Relaxed surfaces of Ti2NiB3 (Cmcm)

Miller indices refer to the conventional cell with roughly a = 3.2 Å, b = 23.6 Å, c = 3.0 Å. A slab's termination, or an adsorbate's site, needn't be the most stable one. Unless it was free, the lattice is the bulk crystal's, which may come from another functional.

A (010) slab (6 B, 2 Ni and 4 Ti atoms), relaxed in r2SCAN:
12
Lattice="3.0143 0 0 0 3.1968 0 0 0 25.1897" pbc="T T F"
Ni 2.261 0 7.411
Ti 0.754 1.598 8.68
B 2.261 0 9.527
B 0.754 0 10.402
Ti 2.261 1.598 11.279
B 0.754 0 12.158
B 2.261 0 13.031
Ti 0.754 1.598 13.911
B 2.261 0 14.788
B 0.754 0 15.662
Ti 2.261 1.598 16.51
Ni 0.754 0 17.779

A (131) slab (30 B, 10 Ni and 20 Ti atoms), relaxed in r2SCAN:
60
Lattice="4.3939 0 0 0.905 12.2198 0 0 0 24.6578" pbc="T T F"
B 2.949 2.572 7.492
Ti 0.654 3.365 7.644
B 2.789 11.915 7.774
Ti 3.974 0.567 7.946
B 1.83 1.367 8.086
Ni 2.844 4.529 8.086
B 1.738 9.067 8.115
Ti 3.842 9.951 8.287
B 1.688 10.763 8.39
Ni 0.637 5.792 8.469
Ti 2.824 7.124 8.613
B 0.664 7.942 8.777
B 0.767 1.918 9.444
Ti 2.957 2.742 9.755
B 5.031 11.318 9.766
Ni 0.768 3.975 10.058
B 3.999 8.502 10.111
Ti 2.83 12.165 10.076
B 4.127 0.773 10.266
Ni 2.966 5.272 10.395
Ti 1.801 9.349 10.407
B 3.999 10.186 10.602
Ti 0.769 6.535 10.743
B 2.962 7.353 10.945
B 3.105 1.332 11.592
Ti 0.903 2.139 11.814
B 2.975 10.722 11.924
Ni 3.102 3.424 12.174
Ti 5.165 11.565 12.166
B 1.935 7.905 12.257
B 2.07 0.181 12.4
Ni 0.903 4.663 12.483
Ti 4.139 8.742 12.492
B 1.935 9.585 12.734
Ti 3.102 5.948 12.844
B 0.9 6.755 13.066
B 1.043 0.733 13.713
Ti 3.236 1.552 13.915
B 0.911 10.121 14.056
Ni 1.039 2.815 14.263
Ti 3.109 10.958 14.251
B 4.271 7.314 14.392
B 0.911 11.805 14.546
Ni 3.237 4.112 14.6
Ti 2.079 8.142 14.582
Ti 1.048 5.345 14.903
B 4.272 8.988 14.892
B 3.238 6.169 15.213
B 3.341 0.145 15.881
Ti 1.181 0.963 16.045
Ni 3.368 2.294 16.189
B 3.222 9.544 16.268
Ti 1.068 10.355 16.371
B 3.172 11.24 16.543
Ni 1.161 3.557 16.572
B 2.175 6.719 16.571
Ti 4.424 7.52 16.712
B 2.121 8.392 16.883
Ti 3.351 4.722 17.014
B 1.055 5.515 17.166

A (190) slab (36 B, 12 Ni and 24 Ti atoms), relaxed in r2SCAN:
72
Lattice="3.0143 0 0 0 18.5863 0 0 0 25.5428" pbc="T T F"
B 2.261 1.565 7.419
B 0.754 5.731 7.439
B 0.754 15.986 7.458
Ti 0.754 3.248 7.698
Ti 2.261 7.389 7.73
Ti 2.261 17.686 7.729
Ni 0.754 9.624 7.815
Ni 2.261 11.563 7.84
B 0.754 0.94 7.899
B 2.261 5.088 7.914
Ti 0.754 13.607 7.861
B 2.261 15.38 7.881
B 2.261 3.96 9.335
B 0.754 18.407 9.347
B 0.754 8.113 9.363
Ti 2.261 1.599 9.733
Ti 0.754 5.752 9.74
Ni 2.261 13.983 9.739
Ti 2.261 9.884 9.779
Ni 0.754 11.964 9.771
Ti 0.754 16.068 9.775
B 0.754 3.399 10.023
B 2.261 7.542 10.049
B 2.261 17.828 10.041
B 0.754 2.297 11.401
B 2.261 6.44 11.417
B 0.754 10.6 11.436
Ti 2.261 4.078 11.735
Ti 0.754 18.543 11.729
Ti 0.754 8.233 11.753
Ti 2.261 12.361 11.801
Ni 0.754 14.434 11.776
Ni 2.261 16.478 11.774
B 2.261 1.719 12.076
B 0.754 5.876 12.081
B 2.261 10.025 12.113
B 0.754 4.764 13.43
B 2.261 8.913 13.462
B 0.754 13.069 13.467
Ti 0.754 2.428 13.742
Ni 2.261 0.355 13.767
Ti 2.261 6.555 13.789
Ti 0.754 10.711 13.808
Ti 2.261 14.832 13.814
Ni 0.754 16.897 13.769
B 2.261 4.189 14.107
B 0.754 8.349 14.126
B 2.261 12.491 14.142
B 0.754 7.247 15.494
B 2.261 11.389 15.52
B 0.754 15.547 15.502
Ni 0.754 0.806 15.804
Ni 2.261 2.825 15.771
Ti 0.754 4.905 15.764
Ti 2.261 9.037 15.803
Ti 0.754 13.19 15.81
Ti 2.261 17.307 15.768
B 2.261 6.676 16.18
B 0.754 10.829 16.208
B 2.261 14.968 16.195
B 0.754 9.701 17.628
B 2.261 13.849 17.643
Ti 2.261 1.182 17.682
Ni 0.754 3.226 17.703
Ni 2.261 5.165 17.728
B 0.754 17.995 17.661
Ti 0.754 7.4 17.813
Ti 2.261 11.54 17.845
Ti 0.754 15.689 17.814
B 2.261 9.058 18.104
B 0.754 13.223 18.124
B 2.261 17.389 18.085

A (151) slab (36 B, 12 Ni and 24 Ti atoms), relaxed in r2SCAN:
72
Lattice="4.3939 0 0 -1.4209 12.9832 0 0 0 26.0878" pbc="T T F"
Ni 0.923 3.268 7.692
B 2.009 6.547 7.72
B 3.062 9.42 7.833
Ti 3.091 4.555 7.961
Ti -0.286 7.394 8.029
B -0.268 12.305 8.014
Ti 0.755 10.262 8.137
B 0.921 5.342 8.19
Ti 3.245 0.112 8.271
B 1.955 8.187 8.259
B 3.003 11.029 8.407
Ni 1.045 1.172 8.853
Ni 3.213 2.436 9.326
B -0.131 5.683 9.607
B 0.902 8.521 9.701
B 1.94 11.364 9.824
Ti 1.028 3.643 9.94
Ti 2.065 6.471 10.025
Ti 3.097 9.311 10.136
B 3.22 4.418 10.252
B -0.133 7.27 10.35
Ti -0.262 12.121 10.281
B 0.905 10.1 10.461
Ni 3.366 0.355 10.731
Ni 1.166 1.508 11.349
B 2.194 4.749 11.633
B 3.231 7.592 11.735
Ti 3.356 2.711 11.891
B -0.121 10.442 11.861
Ti -0.003 5.541 11.992
Ti 1.028 8.385 12.105
Ti 2.071 11.214 12.203
B 1.161 3.474 12.26
B 2.194 6.338 12.36
B 3.232 9.179 12.467
Ni -0.123 12.405 12.801
Ni 3.481 0.595 13.286
B 0.126 3.821 13.621
B 1.164 6.662 13.728
B 2.197 9.526 13.828
Ti 1.286 1.786 13.885
Ti 2.33 4.615 13.983
Ti 3.361 7.459 14.095
B 3.479 2.558 14.227
Ti 0.002 10.289 14.197
B 0.127 5.407 14.353
B 1.164 8.251 14.454
Ni 2.192 11.491 14.739
Ni -0.008 12.645 15.357
B 2.453 2.9 15.626
B 3.491 5.73 15.738
Ti 3.62 0.878 15.807
B 0.138 8.582 15.836
Ti 0.261 3.689 15.952
Ti 1.292 6.529 16.063
Ti 2.33 9.357 16.148
B 1.418 1.636 16.264
B 2.456 4.479 16.387
B 3.489 7.317 16.481
Ni 0.145 10.564 16.762
Ni 2.313 11.828 17.235
B 0.355 1.971 17.681
B 1.402 4.813 17.829
Ti 0.113 12.888 17.816
B 2.437 7.658 17.897
Ti 2.603 2.738 17.951
B 3.626 0.695 18.074
Ti 3.644 5.606 18.059
Ti 0.267 8.445 18.127
B 0.296 3.58 18.254
B 1.349 6.453 18.368
Ni 2.435 9.731 18.396
